Relaxed crystal structures

MgV3O4 (P-4m2), relaxed in r2SCAN:
{"group": "P-4m2", "cell": {"a": 4.276, "c": 4.272}, "sites": [["Mg", "1a", 0, 0, 0], ["V", "1b", 0.5, 0.5, 0], ["V", "2g", 0, 0.5, 0.4764], ["O", "1c", 0.5, 0.5, 0.5], ["O", "1d", 0, 0, 0.5], ["O", "2g", 0, 0.5, 0.9778]]}

V2SiO4 (Fd-3m), relaxed in r2SCAN:
{"group": "Fd-3m", "origin": 2, "cell": {"a": 8.207}, "sites": [["Si", "8a", 0.125, 0.125, 0.125], ["V", "16d", 0.5, 0.5, 0.5], ["O", "32e", 0.2407, 0.2407, 0.2407]]}

MgVO2 (I41/amd), relaxed in r2SCAN:
{"group": "I4_1/amd", "origin": 2, "cell": {"a": 4.274, "c": 8.426}, "sites": [["Mg", "4a", 0, 0.75, 0.125], ["V", "4b", 0, 0.25, 0.375], ["O", "8e", 0, 0.25, 0.1185]]}

MgV3O4 (C2/m), relaxed in r2SCAN:
{"group": "C2/m", "cell": {"a": 4.979, "b": 3.089, "c": 10.163, "beta": 96.98}, "sites": [["Mg", "2a", 0, 0, 0], ["V", "2d", 0, 0.5, 0.5], ["V", "4i", 0.2653, 0, 0.7527], ["O", "4i", 0.1185, 0, 0.3736], ["O", "4i", 0.362, 0, 0.1177]]}

Ta2V4O9 (P-3c1), relaxed in r2SCAN:
{"group": "P-3c1", "cell": {"a": 5.122, "c": 14.468}, "sites": [["Ta", "4c", 0, 0, 0.3524], ["V", "4d", "1/3", "2/3", 0.0069], ["V", "4d", "1/3", "2/3", 0.3203], ["O", "6f", 0.2951, 0, 0.25], ["O", "12g", 0.3406, 0.3234, 0.0849]]}

MgV3Si2O8 (R-3m), relaxed in r2SCAN:
{"group": "R-3m", "cell": {"a": 5.696, "c": 14.567}, "sites": [["Mg", "3a", 0, 0, 0], ["V", "9d", 0.5, 0, 0.5], ["Si", "6c", 0, 0, 0.3749], ["O", "6c", 0, 0, 0.2615], ["O", "18h", 0.1759, 0.8241, 0.0794]]}

MgVSiO4 (Imma), relaxed in r2SCAN:
{"group": "Imma", "cell": {"a": 5.874, "b": 5.603, "c": 8.21}, "sites": [["Si", "4e", 0, 0.25, 0.1265], ["V", "4b", 0, 0, 0.5], ["Mg", "4d", 0.25, 0.25, 0.75], ["O", "8h", 0, 0.0097, 0.2435], ["O", "8i", 0.2288, 0.25, 0.0091]]}

V2SiO4 (Imma), relaxed in r2SCAN:
{"group": "Imma", "cell": {"a": 5.826, "b": 11.576, "c": 8.382}, "sites": [["V", "4a", 0, 0, 0], ["V", "4e", 0, 0.25, 0.979], ["V", "8g", 0.25, 0.1215, 0.25], ["Si", "8h", 0, 0.1233, 0.6166], ["O", "4e", 0, 0.25, 0.2246], ["O", "4e", 0, 0.25, 0.7149], ["O", "8h", 0, 0.9824, 0.2555], ["O", "16j", 0.2693, 0.1236, 0.9934]]}

V2SiO4 (Cmmm), relaxed in r2SCAN:
{"group": "Cmmm", "cell": {"a": 6.302, "b": 8.447, "c": 2.745}, "sites": [["Si", "2a", 0, 0, 0], ["V", "4f", 0.25, 0.25, 0.5], ["O", "4i", 0, 0.2083, 0], ["O", "4h", 0.1901, 0, 0.5]]}
